Relaxed structures from a DFT study of SiH2I2 adsorbed on hydroxylated α-Al2O3(0001), with 15.3 bridging OH per nm²

They can include metastable forms and reference structures, such as a clean host or a free molecule. Learned potentials proposed many of the starting structures, and made any amorphous part.

A slab (Al49H23I2O84Si), relaxed in r2SCAN+rVV10 with the first 35 atoms held:
159
Lattice="12.5758 0 0 -6.2879 10.891 0 0 0 28" pbc="T T F"
Al 0.001 0 5
Al 8.085 1.556 5
Al 3.594 3.112 5
Al -0.897 4.668 5
Al 7.187 6.224 5
Al 2.696 7.78 5
Al -1.796 9.335 5
O 11.002 0.59 5.137
O 1.299 1.069 5.137
O 3.871 1.453 5.137
O 6.511 2.146 5.137
O 9.383 2.625 5.137
O -0.621 3.009 5.137
O 2.019 3.702 5.137
O 4.892 4.181 5.137
O 7.464 4.565 5.137
O -2.472 5.258 5.137
O 0.401 5.737 5.137
O 2.972 6.121 5.137
O 5.612 6.814 5.137
O -4.091 7.293 5.137
O -1.519 7.677 5.137
O 1.121 8.369 5.137
O 3.994 8.848 5.137
O 6.565 9.233 5.137
O -3.37 9.925 5.137
O -0.498 10.404 5.137
O 2.074 10.789 5.137
Al 5.391 1.038 6.002
Al 0.899 2.594 6.002
Al 8.984 4.149 6.002
Al 4.492 5.705 6.002
Al 0.001 7.261 6.002
Al -4.49 8.817 6.002
Al 3.594 10.373 6.002
Al 2.695 0.52 6.28
Al 10.778 2.075 6.278
Al 6.29 3.632 6.283
Al 1.798 5.188 6.279
Al -2.694 6.741 6.283
Al 5.39 8.297 6.282
Al 0.902 9.854 6.281
O 4.274 0.062 7.289
O 6.784 0.554 7.283
O 9.595 0.931 7.275
O -0.221 1.624 7.269
O 2.3 2.114 7.277
O 5.102 2.484 7.283
O 7.868 3.176 7.279
O 10.38 3.672 7.275
O 0.612 4.046 7.276
O 3.379 4.733 7.276
O 5.893 5.226 7.279
O 8.7 5.603 7.277
O -1.113 6.292 7.28
O 1.4 6.78 7.276
O 4.211 7.154 7.278
O 6.974 7.846 7.282
O -3.092 8.349 7.291
O -0.279 8.716 7.282
O 2.481 9.397 7.278
O 4.992 9.891 7.272
O -4.769 10.269 7.288
Al 12.564 0.001 8.14
Al 3.591 3.117 8.149
Al -1.785 9.334 8.148
Al 8.087 1.553 8.155
Al -0.903 4.669 8.153
Al 7.19 6.224 8.155
Al 2.701 7.773 8.153
Al 5.393 1.038 8.613
Al 0.886 2.614 8.597
Al 8.981 4.147 8.612
Al 4.496 5.702 8.615
Al 0.009 7.254 8.613
Al -4.492 8.82 8.622
Al 3.585 10.365 8.613
O 1.076 0.972 9.424
O 2.213 3.588 9.449
O -1.526 7.899 9.449
O 8.356 0.115 9.46
O 11.177 0.471 9.458
O 3.868 1.644 9.484
O 6.699 2.031 9.464
O 9.196 2.514 9.461
O -0.628 3.233 9.457
O 4.713 4.062 9.461
O 7.468 4.792 9.462
O -2.287 5.144 9.462
O 0.219 5.625 9.465
O 2.977 6.335 9.463
O 5.803 6.699 9.469
O 8.306 7.193 9.47
O 1.317 8.252 9.454
O 3.816 8.735 9.463
O 6.565 9.458 9.465
O -3.172 9.842 9.53
O -0.697 10.307 9.505
Al 2.6 0.555 10.313
Al 10.773 2.069 10.387
Al 6.308 3.63 10.392
Al 1.808 5.173 10.393
Al -2.691 6.728 10.392
Al 5.394 8.291 10.401
Al 0.925 9.84 10.401
Al 12.535 0.01 10.715
Al 8.066 1.568 10.731
Al 3.601 3.128 10.727
Al -0.914 4.679 10.725
Al 7.169 6.244 10.732
Al 2.683 7.785 10.724
Al -1.776 9.305 10.716
O 2.498 1.96 11.529
O 5.144 2.64 11.549
O -0.238 8.836 11.529
O 6.933 0.438 11.599
O 9.607 1.091 11.559
O -0.43 1.54 11.599
H 0.284 2.197 11.623
O 7.673 3.095 11.62
O -2.051 3.555 11.598
O 0.629 4.185 11.565
O 3.174 4.633 11.626
O 6.04 5.107 11.601
O 8.713 5.775 11.568
O -1.316 6.203 11.616
O 1.55 6.653 11.597
H -0.561 6.815 11.646
O 4.222 7.314 11.569
O 6.768 7.765 11.627
O -2.921 8.231 11.61
O 2.285 9.309 11.614
O 5.144 9.777 11.613
O -4.75 10.475 11.557
H 5.011 0.621 11.682
H 8.435 3.698 11.653
H 3.919 5.256 11.673
H 7.516 8.383 11.673
H 3.034 9.925 11.662
O -1.99 10.85 11.903
H 7.209 0.172 12.484
H 9.78 1.281 12.481
H 2.323 1.912 12.479
H 5.288 2.835 12.476
H -1.712 3.287 12.455
H 0.794 4.415 12.48
H 6.389 4.836 12.454
H 8.887 5.984 12.486
H 1.882 6.407 12.463
H 4.382 7.553 12.482
H -2.576 7.944 12.46
H -0.029 8.953 12.464
H 5.5 9.532 12.471
H -4.731 10.799 12.471
H -2.895 9.598 13.75
Si -2.155 10.861 13.651
H 4.676 1.325 13.841
I 1.864 1.029 14.79
I -0.093 9.844 14.878

A slab (Al49H23I2O84Si), relaxed in r2SCAN+rVV10 with the first 35 atoms held:
159
Lattice="12.5758 0 0 -6.2879 10.891 0 0 0 28" pbc="T T F"
Al 0.001 0 5
Al 8.085 1.556 5
Al 3.594 3.112 5
Al -0.897 4.668 5
Al 7.187 6.224 5
Al 2.696 7.78 5
Al -1.796 9.335 5
O 11.002 0.59 5.137
O 1.299 1.069 5.137
O 3.871 1.453 5.137
O 6.511 2.146 5.137
O 9.383 2.625 5.137
O -0.621 3.009 5.137
O 2.019 3.702 5.137
O 4.892 4.181 5.137
O 7.464 4.565 5.137
O -2.472 5.258 5.137
O 0.401 5.737 5.137
O 2.972 6.121 5.137
O 5.612 6.814 5.137
O -4.091 7.293 5.137
O -1.519 7.677 5.137
O 1.121 8.369 5.137
O 3.994 8.848 5.137
O 6.565 9.233 5.137
O -3.37 9.925 5.137
O -0.498 10.404 5.137
O 2.074 10.789 5.137
Al 5.391 1.038 6.002
Al 0.899 2.594 6.002
Al 8.984 4.149 6.002
Al 4.492 5.705 6.002
Al 0.001 7.261 6.002
Al -4.49 8.817 6.002
Al 3.594 10.373 6.002
Al 2.695 0.52 6.279
Al 10.778 2.075 6.278
Al 6.289 3.632 6.283
Al 1.798 5.188 6.279
Al -2.695 6.741 6.283
Al 5.39 8.296 6.282
Al 0.902 9.854 6.28
O 4.276 0.061 7.287
O 6.785 0.554 7.285
O 9.596 0.931 7.276
O -0.221 1.623 7.27
O 2.3 2.113 7.276
O 5.103 2.484 7.282
O 7.867 3.176 7.28
O 10.38 3.671 7.275
O 0.611 4.045 7.275
O 3.379 4.733 7.276
O 5.892 5.226 7.279
O 8.699 5.603 7.279
O -1.114 6.291 7.279
O 1.4 6.781 7.274
O 4.211 7.154 7.278
O 6.973 7.846 7.283
O -3.093 8.348 7.29
O -0.28 8.716 7.282
O 2.481 9.398 7.278
O 4.992 9.892 7.274
O -4.768 10.269 7.288
Al 12.566 0 8.142
Al 3.592 3.117 8.148
Al -1.786 9.333 8.146
Al 8.088 1.554 8.154
Al -0.905 4.669 8.152
Al 7.189 6.223 8.158
Al 2.701 7.773 8.152
Al 5.394 1.038 8.614
Al 0.885 2.613 8.597
Al 8.978 4.148 8.614
Al 4.495 5.702 8.616
Al 0.007 7.253 8.613
Al -4.492 8.818 8.621
Al 3.587 10.366 8.613
O 1.08 0.971 9.428
O 2.211 3.586 9.447
O -1.531 7.895 9.446
O 8.358 0.117 9.461
O 11.178 0.472 9.463
O 3.871 1.645 9.478
O 6.695 2.033 9.469
O 9.197 2.515 9.461
O -0.628 3.23 9.457
O 4.711 4.062 9.461
O 7.465 4.79 9.468
O -2.289 5.142 9.462
O 0.218 5.624 9.461
O 2.975 6.337 9.462
O 5.802 6.699 9.468
O 8.306 7.193 9.473
O 1.318 8.253 9.452
O 3.816 8.737 9.464
O 6.566 9.459 9.464
O -3.168 9.841 9.522
O -0.697 10.305 9.505
Al 2.614 0.556 10.308
Al 10.776 2.069 10.391
Al 6.298 3.63 10.408
Al 1.805 5.175 10.392
Al -2.693 6.726 10.401
Al 5.396 8.29 10.397
Al 0.926 9.84 10.393
Al 12.538 0.012 10.718
Al 8.067 1.577 10.725
Al 3.593 3.126 10.724
Al -0.915 4.676 10.722
Al 7.169 6.241 10.735
Al 2.683 7.788 10.725
Al -1.784 9.294 10.712
O 2.465 1.964 11.526
O -0.233 8.855 11.514
O -4.743 10.464 11.537
O 6.923 0.444 11.593
O 9.602 1.091 11.564
O -0.423 1.537 11.611
H 0.309 2.176 11.627
O 5.126 2.654 11.569
O 7.671 3.095 11.624
O -2.051 3.55 11.597
O 0.627 4.192 11.561
O 3.166 4.637 11.618
O 6.036 5.113 11.606
O 8.711 5.776 11.577
O -1.319 6.195 11.608
O 1.544 6.661 11.597
O 4.222 7.317 11.567
O 6.768 7.767 11.627
O -2.921 8.232 11.621
O 2.285 9.316 11.617
O 5.146 9.776 11.613
H 5.121 0.495 11.712
H 8.425 3.708 11.659
H 3.916 5.252 11.67
H -0.559 6.797 11.653
H 7.526 8.374 11.664
H 3.039 9.927 11.658
O -1.987 10.846 11.908
H 7.229 0.17 12.462
H 9.768 1.316 12.48
H 2.523 1.907 12.489
H 5.224 2.869 12.499
H -1.709 3.297 12.457
H 0.8 4.413 12.477
H 6.367 4.845 12.466
H 8.889 6.005 12.49
H 1.873 6.409 12.463
H 4.387 7.534 12.484
H -2.58 7.965 12.486
H -0.046 8.813 12.457
H 5.505 9.506 12.462
H -4.63 10.716 12.457
H -3.433 10.159 13.696
Si -2.084 10.753 13.668
H 5.55 0.425 13.887
I -1.246 8.523 14.834
I 3.225 1.994 14.88

A slab (Al49H23I2O84Si), relaxed in r2SCAN+rVV10 with the first 35 atoms held:
159
Lattice="12.5758 0 0 -6.2879 10.891 0 0 0 28" pbc="T T F"
Al 0.001 0 5
Al 8.085 1.556 5
Al 3.594 3.112 5
Al -0.897 4.668 5
Al 7.187 6.224 5
Al 2.696 7.78 5
Al -1.796 9.335 5
O 11.002 0.59 5.137
O 1.299 1.069 5.137
O 3.871 1.453 5.137
O 6.511 2.146 5.137
O 9.383 2.625 5.137
O -0.621 3.009 5.137
O 2.019 3.702 5.137
O 4.892 4.181 5.137
O 7.464 4.565 5.137
O -2.472 5.258 5.137
O 0.401 5.737 5.137
O 2.972 6.121 5.137
O 5.612 6.814 5.137
O -4.091 7.293 5.137
O -1.519 7.677 5.137
O 1.121 8.369 5.137
O 3.994 8.848 5.137
O 6.565 9.233 5.137
O -3.37 9.925 5.137
O -0.498 10.404 5.137
O 2.074 10.789 5.137
Al 5.391 1.038 6.002
Al 0.899 2.594 6.002
Al 8.984 4.149 6.002
Al 4.492 5.705 6.002
Al 0.001 7.261 6.002
Al -4.49 8.817 6.002
Al 3.594 10.373 6.002
Al 2.696 0.519 6.28
Al 10.78 2.075 6.281
Al 6.289 3.631 6.281
Al 1.797 5.187 6.281
Al -2.694 6.743 6.281
Al 5.39 8.299 6.281
Al 0.899 9.854 6.281
O 4.276 0.066 7.28
O 6.789 0.559 7.279
O 9.598 0.933 7.28
O -0.216 1.621 7.28
O 2.298 2.114 7.278
O 5.107 2.489 7.279
O 7.868 3.177 7.282
O 10.381 3.672 7.279
O 0.615 4.044 7.278
O 3.378 4.733 7.28
O 5.891 5.227 7.279
O 8.7 5.6 7.28
O -1.116 6.288 7.28
O 1.399 6.782 7.278
O 4.208 7.156 7.279
O 6.97 7.845 7.28
O -3.093 8.338 7.277
O -0.284 8.712 7.278
O 2.479 9.401 7.28
O 4.992 9.894 7.278
O -4.775 10.268 7.279
Al 7.188 6.223 8.15
Al -1.795 9.334 8.149
Al 8.086 1.554 8.152
Al 3.594 3.11 8.151
Al -0.896 4.666 8.151
Al 2.696 7.778 8.151
Al -6.287 10.889 8.15
Al 5.388 1.038 8.612
Al 0.896 2.594 8.611
Al 8.98 4.151 8.612
Al 4.489 5.706 8.611
Al -0.003 7.262 8.611
Al -4.493 8.818 8.611
Al 3.59 10.372 8.611
O 8.36 0.121 9.464
O 11.185 0.477 9.468
O 1.112 0.965 9.466
O 3.87 1.676 9.465
O 6.695 2.034 9.47
O 9.196 2.522 9.468
O -0.626 3.231 9.459
O 2.206 3.589 9.464
O 4.707 4.077 9.467
O 7.464 4.788 9.467
O -2.292 5.144 9.477
O 0.211 5.631 9.463
O 2.97 6.343 9.463
O 5.796 6.701 9.468
O 8.298 7.187 9.464
O -1.522 7.899 9.461
O 1.306 8.258 9.464
O 3.807 8.743 9.467
O 6.564 9.456 9.464
O -3.186 9.816 9.464
O -0.684 10.3 9.466
Al 2.696 0.518 10.386
Al 10.78 2.073 10.38
Al 6.289 3.629 10.388
Al 1.797 5.184 10.386
Al -2.694 6.742 10.39
Al 5.39 8.296 10.388
Al 0.899 9.852 10.388
Al 12.553 0.019 10.722
Al 8.062 1.575 10.724
Al 3.572 3.133 10.721
Al -0.918 4.687 10.722
Al 7.163 6.243 10.719
Al 2.672 7.797 10.723
Al -1.818 9.356 10.718
O 6.938 0.443 11.61
O 9.606 1.101 11.567
O -0.42 1.543 11.627
O 2.448 1.999 11.611
H 0.337 2.154 11.64
O 5.112 2.656 11.57
O 7.663 3.097 11.633
O -2.032 3.551 11.624
O 0.625 4.204 11.551
O 3.168 4.652 11.63
O 6.042 5.111 11.613
O 8.702 5.774 11.585
O -1.314 6.211 11.633
O 1.537 6.669 11.596
H -0.561 6.828 11.639
O 4.213 7.321 11.568
O 6.765 7.765 11.628
O -2.952 8.226 11.592
H 7.517 8.381 11.643
O -0.277 8.877 11.559
O 2.271 9.319 11.63
O 5.142 9.778 11.611
O -4.769 10.436 11.568
O -2.22 10.874 11.632
H 4.823 0.596 11.653
H 8.415 3.712 11.661
H 3.916 5.273 11.655
H 3.025 9.933 11.652
H 7.326 0.15 12.438
H 2.846 1.712 12.436
H -1.589 3.224 12.412
H 6.448 4.824 12.434
H -2.586 7.983 12.447
H 5.54 9.49 12.436
H 9.77 1.365 12.472
H 5.278 2.923 12.473
H 0.815 4.42 12.465
H 8.829 6.116 12.471
H 1.877 6.394 12.451
H 4.374 7.578 12.475
H -0.11 9.09 12.476
H -4.601 10.695 12.474
H -2.054 5.034 13.966
I 0.987 5.107 15.104
Si -1.399 5.653 15.133
I -1.769 8.069 15.083
H -1.932 5.164 16.42
